Relaxed surfaces of TiV2O6 (P42/mnm)

Miller indices refer to the conventional cell with roughly a = 4.6 Å, c = 8.7 Å. A slab's termination, or an adsorbate's site, needn't be the most stable one. Unless it was free, the lattice is the bulk crystal's, which may come from another functional.

A (110) slab (48 O, 8 Ti and 16 V atoms, net moment 16 μB), relaxed in r2SCAN with the first 30 atoms held:
72
Lattice="6.3744 0 0 0 8.8444 0 0 0 26.8581" pbc="T T F"
Ti 0 0 11.835
O 1.298 1.479 11.835
V 3.187 1.464 11.835
O 5.076 1.479 11.835
V 0 2.958 11.835
O 1.242 4.422 11.835
Ti 3.187 4.422 11.835
O 5.132 4.422 11.835
V 0 5.887 11.835
O 1.298 7.365 11.835
V 3.187 7.38 11.835
O 5.076 7.365 11.835
O 3.187 0 13.077
O 3.187 2.943 13.134
O 3.187 5.902 13.134
O 0 2.943 13.724
O 0 5.902 13.724
O 0 0 13.781
Ti 3.187 0 15.023
V 0 1.464 15.023
O 1.889 1.479 15.023
O 4.485 1.479 15.023
V 3.187 2.958 15.023
Ti 0 4.422 15.023
O 1.945 4.422 15.023
O 4.429 4.422 15.023
V 3.187 5.887 15.023
V 0 7.38 15.023
O 1.889 7.365 15.023
O 4.485 7.365 15.023
O 0 0 7.392
O 0 2.846 7.422
O 0 5.998 7.422
V 0 1.469 8.401
O 1.98 1.486 8.434
O 4.395 1.486 8.434
O 1.989 4.422 8.37
O 4.386 4.422 8.37
V 0 7.375 8.401
O 1.98 7.358 8.434
O 4.395 7.358 8.434
Ti 0 4.422 8.63
Ti 3.187 0 8.758
V 3.187 2.95 8.758
V 3.187 5.894 8.758
O 0 0 9.852
O 0 2.964 9.903
O 0 5.881 9.903
O 3.187 2.96 10.489
O 3.187 5.884 10.489
O 3.187 0 10.55
O 0 0 16.308
O 0 2.96 16.369
O 0 5.884 16.369
O 3.187 0 17.006
O 3.187 2.964 16.955
O 3.187 5.881 16.955
Ti 0 0 18.1
V 0 2.95 18.1
V 0 5.894 18.1
Ti 3.187 4.422 18.228
O 1.207 1.486 18.424
O 5.167 1.486 18.424
O 1.207 7.358 18.424
O 5.167 7.358 18.424
V 3.187 1.469 18.458
O 1.198 4.422 18.488
O 5.176 4.422 18.488
V 3.187 7.375 18.458
O 3.187 2.846 19.436
O 3.187 5.998 19.436
O 3.187 0 19.466

A (100) slab (36 O, 6 Ti and 12 V atoms, net moment 12 μB), relaxed in r2SCAN:
54
Lattice="4.5074 0 0 0 8.8444 0 0 0 27.8045" pbc="T T F"
O 0.583 1.596 7.272
O 0.72 4.422 7.348
O 0.583 7.248 7.272
V 0.18 2.956 8.248
V 0.18 5.889 8.248
Ti 0.047 0 8.348
O 3.483 4.422 8.947
O 3.497 1.489 9.031
O 3.497 7.355 9.031
O 1.326 0 9.561
O 1.294 2.938 9.561
O 1.294 5.907 9.561
V 2.305 1.508 10.5
V 2.305 7.336 10.5
Ti 2.427 4.422 10.572
O 3.228 2.942 11.35
O 3.228 5.902 11.35
O 3.18 0 11.353
O 0.937 1.475 11.858
O 0.933 4.422 11.863
O 0.937 7.369 11.858
Ti 0.075 0 12.643
V 0.127 2.986 12.851
V 0.127 5.859 12.851
O 3.631 4.422 13.608
O 3.609 1.5 13.66
O 3.609 7.344 13.66
O 1.355 2.922 14.144
O 1.355 5.922 14.144
O 1.377 0 14.197
V 2.381 1.436 14.953
V 2.381 7.408 14.953
Ti 2.329 4.422 15.162
O 3.187 0 15.941
O 3.191 2.947 15.946
O 3.191 5.897 15.946
O 0.975 1.48 16.455
O 0.926 4.422 16.451
O 0.975 7.364 16.455
Ti 0.173 0 17.232
V 0.051 2.914 17.304
V 0.051 5.93 17.304
O 3.547 1.484 18.243
O 3.579 4.422 18.244
O 3.547 7.36 18.243
O 1.244 2.933 18.774
O 1.244 5.911 18.774
O 1.229 0 18.858
Ti 2.3 4.422 19.456
V 2.434 1.467 19.556
V 2.434 7.378 19.556
O 2.974 0 20.456
O 2.837 2.826 20.533
O 2.837 6.019 20.533

A (210) slab (72 O, 12 Ti and 24 V atoms, net moment 24 μB), relaxed in r2SCAN with the first 48 atoms held:
108
Lattice="8.8444 0 0 0 10.0789 0 0 0 27.4289" pbc="T T F"
O 1.479 2.8 11.382
O 7.365 2.8 11.382
O 4.422 2.853 11.399
O 0 7.448 11.622
O 2.943 7.466 11.568
O 5.902 7.466 11.568
Ti 0 4.032 11.792
V 2.958 4.032 11.792
V 5.887 4.032 11.792
O 0 0.615 11.962
O 2.943 0.597 12.016
O 5.902 0.597 12.016
O 4.422 5.21 12.185
O 1.479 5.263 12.203
O 7.365 5.263 12.203
V 1.464 7.055 12.8
Ti 4.422 7.055 12.8
V 7.38 7.055 12.8
O 1.479 8.847 13.397
O 7.365 8.847 13.397
O 4.422 8.901 13.415
O 0 3.416 13.637
O 2.943 3.434 13.584
O 5.902 3.434 13.584
Ti 0 0 13.808
V 2.958 0 13.808
V 5.887 0 13.808
O 2.943 6.645 14.032
O 5.902 6.645 14.032
O 0 6.662 13.978
O 1.479 1.232 14.218
O 4.422 1.178 14.201
O 7.365 1.232 14.218
V 1.464 3.024 14.816
Ti 4.422 3.024 14.816
V 7.38 3.024 14.816
O 1.479 4.816 15.413
O 7.365 4.816 15.413
O 4.422 4.869 15.431
O 2.943 9.482 15.6
O 5.902 9.482 15.6
O 0 9.464 15.653
Ti 0 6.047 15.824
V 2.958 6.047 15.824
V 5.887 6.047 15.824
O 0 2.631 15.994
O 2.943 2.613 16.047
O 5.902 2.613 16.047
O 1.548 1.244 7.052
O 7.182 1.19 7.112
O 4.424 0.987 7.312
O 5.843 5.516 7.532
O 2.702 5.489 7.605
O 8.722 5.523 7.553
V 5.782 1.888 7.838
V 2.878 2.008 7.837
Ti 8.778 2.091 7.862
O 4.363 3.292 7.857
O 1.373 3.366 8.128
O 7.338 3.376 8.059
Ti 4.114 5.109 8.615
V 7.04 5.138 8.588
V 1.151 5.172 8.553
O 1.428 7.014 9.207
O 4.385 7.044 9.163
O 7.329 6.996 9.204
O 2.944 1.449 9.546
O 8.808 1.396 9.494
O 5.858 1.474 9.519
O 5.961 4.702 9.929
O 0.082 4.772 9.95
V 2.931 8.033 9.92
V 5.855 8.031 9.919
Ti 8.814 8.056 9.921
O 3.006 4.664 10.008
O 1.47 9.305 9.999
O 4.406 9.287 10.001
O 7.318 9.304 9.988
V 1.445 1.039 10.802
V 7.338 1.029 10.812
Ti 4.361 1.029 10.874
O 1.482 7.236 16.211
O 7.398 7.247 16.242
O 4.421 7.214 16.259
V 1.699 8.968 16.927
Ti 4.646 9.023 16.884
V 7.599 8.939 16.993
O 1.494 0.783 17.574
O 7.419 0.786 17.631
O 2.958 5.331 17.555
O 5.902 5.409 17.622
O 4.416 0.8 17.66
Ti 0.034 1.973 17.677
V 2.962 2.01 17.693
V 5.924 2.01 17.719
O 0.06 5.464 17.751
O 0.066 8.625 17.986
O 2.932 8.634 17.984
O 6.089 8.665 17.951
O 1.499 3.053 18.514
O 4.447 3.076 18.518
O 7.387 3.097 18.459
Ti 4.451 4.893 18.81
V 1.491 4.878 18.885
V 7.411 4.829 19.017
O 2.849 5.136 19.928
O 8.786 4.777 20.025
O 5.942 4.974 19.982
